Relaxed structures: BaAuIn3

One point defect at a time was put into BaAuIn3: Au-on-In antisite (5-fold site); In vacancy (4-fold site); Au interstitial. The perfect cell has 25 atoms. Its lattice was held, and the atoms relaxed.

BaAuIn3 (I4mm), relaxed in r2SCAN:
{"group": "I4mm", "cell": {"a": 4.8, "c": 12.096}, "sites": [["Au", "2a", 0, 0, 0.6217], ["Ba", "2a", 0, 0, 0.0025], ["In", "2a", 0, 0, 0.3945], ["In", "4b", 0, 0.5, 0.2446]]}

BaAuIn3 (I4mm), relaxed in PBEsol:
{"group": "I4mm", "cell": {"a": 4.748, "c": 11.976}, "sites": [["Au", "2a", 0, 0, 0.6216], ["Ba", "2a", 0, 0, 0.0019], ["In", "2a", 0, 0, 0.3953], ["In", "4b", 0, 0.5, 0.2445]]}

A neutral Au-on-In antisite (5-fold site) in BaAuIn3 (I4mm), 25-atom cell, relaxed in r2SCAN:
{"group": "I4", "cell": {"a": 10.733, "c": 12.096}, "sites": [["Au", "2a", 0, 0, 0.0202], ["Au", "2a", 0, 0, 0.784], ["Au", "8c", 0.0993, 0.2991, 0.2773], ["Ba", "2a", 0, 0, 0.3951], ["Ba", "8c", 0.0962, 0.2933, 0.8982], ["In", "4b", 0, 0.5, 0.1548], ["In", "8c", 0.0979, 0.2991, 0.505], ["In", "8c", 0.0987, 0.8023, 0.1523], ["In", "8c", 0.101, 0.8009, 0.6553]]}

A neutral Au-on-In antisite (5-fold site) in BaAuIn3 (I4mm), 25-atom cell, relaxed in PBEsol:
{"group": "I4", "cell": {"a": 10.617, "c": 11.976}, "sites": [["Au", "2a", 0, 0, 0.0195], ["Au", "2a", 0, 0, 0.7869], ["Au", "8c", 0.1001, 0.2995, 0.2772], ["Ba", "2a", 0, 0, 0.3944], ["Ba", "8c", 0.0964, 0.293, 0.8989], ["In", "4b", 0, 0.5, 0.1548], ["In", "8c", 0.0976, 0.2991, 0.5039], ["In", "8c", 0.0987, 0.802, 0.1523], ["In", "8c", 0.1004, 0.8022, 0.6554]]}

A neutral In vacancy (4-fold site) in BaAuIn3 (I4mm), 25-atom cell, relaxed in r2SCAN:
24
Lattice="7.2002 2.4001 -6.0479 2.4001 -7.2002 -6.0479 -2.4001 7.2002 -6.0479" pbc="T T T"
In 7.104 -0.027 -15.067
In 4.735 2.378 -15.076
Ba 4.759 4.818 -12.273
Ba 0 0 -12.088
Ba 4.789 -0.025 -12.1
In 2.453 2.443 -10.812
In 2.347 7.157 -10.812
In 2.362 -2.425 -10.68
In 7.238 -2.375 -10.68
In 4.865 2.534 -9.085
In 2.465 0.022 -9.028
In 7.155 0.035 -9
In 0.096 2.427 -9.019
In 2.4 4.8 -8.964
Au 0 0 -7.601
Au 4.808 -5.012 -7.49
Au 4.793 0.211 -7.49
Au -0.011 4.782 -7.425
Au 4.811 4.819 -7.425
Ba 2.441 -2.418 -6.226
Ba 2.411 2.425 -6.052
In 0 0 -4.856
In 2.335 -0.134 -3.038
In 0.045 2.366 -2.952

A neutral In vacancy (4-fold site) in BaAuIn3 (I4mm), 25-atom cell, relaxed in PBEsol:
24
Lattice="7.122 2.374 -5.9881 2.374 -7.122 -5.9881 -2.374 7.122 -5.9881" pbc="T T T"
In 7.048 -0.033 -14.916
In 4.684 2.358 -14.927
Ba 4.712 4.766 -12.136
Ba 0 0 -11.958
Ba 4.733 -0.008 -11.988
In 2.413 2.419 -10.714
In 2.335 7.076 -10.714
In 2.373 -2.4 -10.587
In 7.123 -2.348 -10.587
In 4.805 2.493 -8.991
In 2.438 0.016 -8.939
In 7.087 0.033 -8.905
In 0.074 2.407 -8.928
In 2.374 4.748 -8.866
Au 0 0 -7.528
Au 4.751 -4.927 -7.422
Au 4.745 0.179 -7.422
Au -0.01 4.736 -7.348
Au 4.758 4.76 -7.348
Ba 2.41 -2.392 -6.148
Ba 2.389 2.382 -6
In 0 0 -4.817
In 2.316 -0.119 -3.003
In 0.035 2.341 -2.917

A neutral Au interstitial in BaAuIn3 (I4mm), 25-atom cell, relaxed in r2SCAN:
26
Lattice="7.2002 2.4001 -6.0479 2.4001 -7.2002 -6.0479 -2.4001 7.2002 -6.0479" pbc="T T T"
In 4.793 2.452 -15.09
In 7.208 0.011 -14.979
Ba 4.768 0.481 -12.098
Ba 4.792 4.781 -12.091
In 2.325 -2.412 -10.832
In 7.275 -2.388 -10.832
In 2.314 2.438 -10.752
In 2.486 7.162 -10.752
In 4.8 -2.4 -9.019
In 2.407 -0.052 -9.042
In 7.164 -0.034 -9.003
In 4.772 2.381 -8.964
In 2.4 4.8 -8.953
In -0.008 2.389 -8.931
Au 4.794 -4.75 -7.475
Au 4.806 -0.05 -7.475
Au 0 0 -7.478
Au -0.105 4.822 -7.541
Au 4.906 4.779 -7.541
Ba 2.432 1.919 -6.05
Au 2.4 4.8 -6.071
Ba 2.408 -2.381 -6.043
In 0 0 -4.667
In 0.037 2.434 -2.955
In 2.428 0.019 -2.916
Ba 0 0 -0.035

A neutral Au interstitial in BaAuIn3 (I4mm), 25-atom cell, relaxed in PBEsol:
26
Lattice="7.122 2.374 -5.9881 2.374 -7.122 -5.9881 -2.374 7.122 -5.9881" pbc="T T T"
In 4.748 2.419 -14.943
In 7.119 0.007 -14.816
Au 4.748 -2.374 -11.971
Ba 4.712 0.477 -11.972
Ba 4.736 4.718 -11.971
In 7.23 -2.36 -10.726
In 2.281 2.415 -10.667
In 2.467 7.081 -10.667
In 2.374 -0.045 -8.955
In 4.748 -2.374 -8.944
In 7.091 -0.032 -8.912
In 4.711 2.353 -8.882
In 2.374 4.748 -8.868
In 0.003 2.367 -8.828
Au 4.841 4.719 -7.457
Au -0.093 4.777 -7.457
Au 4.748 -4.696 -7.411
Au 4.748 -0.051 -7.411
Au 0 0 -7.392
Ba 2.386 -2.344 -5.983
Ba 2.41 1.897 -5.984
In -0.108 4.734 -4.738
In 0 0 -4.627
In 2.411 0.021 -2.894
In 0.031 2.406 -2.924
Ba 0 0 -0.039
